Relaxed point defects in U2ScNi9 (R3m)

Each is one defect in a periodic cell, named by the atoms that it adds and removes. Nearby atoms may have rearranged, and its site needn't be the most stable one. Unless it was free, the lattice is the bulk crystal's, which may come from another functional.

One U vacancy (Ni36Sc4U7, net moment 0.2 μB), relaxed in r2SCAN:
47
Lattice="-4.8439 8.3561 0.0036 -4.8439 -8.3561 -0.0036 0 5.5742 7.9628" pbc="T T T"
U -2.438 4.146 0.006
Ni -7.251 -0.024 1.441
Ni -8.453 2.057 1.427
Ni -4.802 -4.189 1.482
Ni -6.032 -2.111 1.473
Ni -3.646 -2.107 1.524
Ni -2.436 -0.015 1.5
Ni -3.635 2.038 1.478
Ni -1.205 2.018 1.463
Ni -6.053 2.053 1.459
Ni -4.902 4.174 1.494
Ni -6.065 6.249 1.488
Ni -3.68 6.26 1.471
Sc -4.93 0.069 2.98
Sc -7.244 4.038 2.981
Sc -4.762 8.387 2.964
Ni -4.823 -2.785 3.478
Ni -2.431 1.34 3.467
Ni -7.266 1.367 3.454
Ni -4.906 5.581 3.471
Sc -4.649 2.892 4.102
U -0.256 2.898 4.069
U -2.456 6.671 4.074
U -7.274 6.967 4.188
Ni -6.068 0.693 5.444
Ni -7.27 2.768 5.428
Ni -4.893 -1.39 5.487
Ni -3.679 0.677 5.452
Ni -8.495 4.831 5.503
Ni -6.103 4.847 5.456
Ni -4.845 6.97 5.493
Ni -6.042 9.047 5.49
Ni -3.638 9.039 5.457
Ni -2.472 2.768 5.551
Ni -3.676 4.84 5.555
Ni -1.253 4.849 5.567
Ni -4.913 2.725 6.997
Ni -2.451 7.07 7.016
Ni -4.833 11.085 7.021
Ni -7.22 6.887 7.108
Ni -4.876 0.016 7.437
Ni -7.271 4.089 7.438
Ni -2.472 4.163 7.498
Ni -4.822 8.365 7.457
U -2.447 1.376 7.799
U -4.869 5.512 7.821
U -0.036 5.54 7.848

One Sc vacancy (Ni36Sc3U8, net moment 1.1 μB), relaxed in r2SCAN:
47
Lattice="-4.8439 8.3561 0.0036 -4.8439 -8.3561 -0.0036 0 5.5742 7.9628" pbc="T T T"
U -4.844 8.339 0.013
Ni -4.844 -4.191 1.449
Ni -6.045 -2.116 1.443
Ni -3.643 -2.116 1.443
Ni -7.213 0.013 1.476
Ni -2.475 0.013 1.476
Ni -8.443 2.089 1.453
Ni -6.059 2.094 1.5
Ni -3.629 2.094 1.5
Ni -1.245 2.089 1.453
Ni -4.844 4.185 1.521
Ni -6.052 6.233 1.453
Ni -3.636 6.233 1.453
Sc -4.844 -0.092 2.953
Sc -7.332 4.222 2.956
Sc -2.356 4.222 2.956
Ni -4.844 -2.802 3.454
Ni -7.235 1.427 3.467
Ni -2.453 1.427 3.467
Ni -4.844 5.573 3.466
U -7.065 7.098 4.075
U -2.623 7.098 4.075
U -4.844 10.913 4.077
U -4.844 2.819 4.187
Ni -4.844 -1.388 5.43
Ni -6.036 0.69 5.467
Ni -3.652 0.69 5.467
Ni -7.279 2.816 5.488
Ni -2.409 2.816 5.488
Ni -8.482 4.881 5.457
Ni -6.085 4.89 5.472
Ni -3.603 4.89 5.472
Ni -1.206 4.881 5.457
Ni -4.844 6.979 5.57
Ni -6.052 9.064 5.575
Ni -3.636 9.064 5.575
Ni -7.296 6.94 7.02
Ni -2.391 6.94 7.02
Ni -4.844 11.257 7.029
Ni -4.844 2.711 7.094
Ni -4.844 -0.058 7.428
Ni -7.282 4.202 7.446
Ni -2.406 4.202 7.446
Ni -4.844 8.375 7.513
U -7.252 1.366 7.83
U -2.436 1.366 7.83
U -4.844 5.554 7.812

One Ni vacancy (Ni35Sc4U8, net moment 0.6 μB), relaxed in r2SCAN:
47
Lattice="-4.8439 8.3561 0.0036 -4.8439 -8.3561 -0.0036 0 5.5742 7.9628" pbc="T T T"
U -4.844 0.033 0.017
U -7.21 4.149 0.027
U -2.479 4.149 0.027
Ni -6.084 2.066 1.466
Ni -3.604 2.066 1.466
Ni -4.844 4.212 1.461
Ni -4.844 -4.175 1.597
Ni -6.046 -2.1 1.551
Ni -3.642 -2.1 1.551
Ni -7.258 -0.001 1.578
Ni -2.43 -0.001 1.578
Ni -8.472 2.085 1.591
Ni -1.216 2.085 1.591
Ni -6.052 6.265 1.571
Ni -3.636 6.265 1.571
Sc -4.844 8.349 3.003
Sc -4.844 0.608 3.236
Sc -6.72 3.872 3.24
Sc -2.968 3.872 3.24
Ni -4.844 -2.748 3.507
Ni -7.313 1.355 3.566
Ni -2.375 1.355 3.566
Ni -4.844 5.627 3.566
U -7.321 6.951 4.168
U -2.368 6.951 4.168
U -4.844 11.243 4.161
Ni -8.46 4.877 5.529
Ni -1.228 4.877 5.529
Ni -4.844 6.989 5.539
Ni -6.028 9.042 5.538
Ni -3.661 9.042 5.538
Ni -4.844 -1.372 5.552
Ni -6.093 0.659 5.602
Ni -3.596 0.659 5.602
Ni -7.327 2.779 5.577
Ni -2.361 2.779 5.577
Ni -6.07 4.923 5.6
Ni -3.618 4.923 5.6
U -4.844 2.769 6.645
Ni -7.277 6.951 7.1
Ni -2.411 6.951 7.1
Ni -4.844 11.157 7.076
Ni -7.297 4.195 7.544
Ni -2.392 4.195 7.544
Ni -4.844 8.345 7.487
Ni -4.844 -0.024 7.566
U -4.844 -2.791 7.871
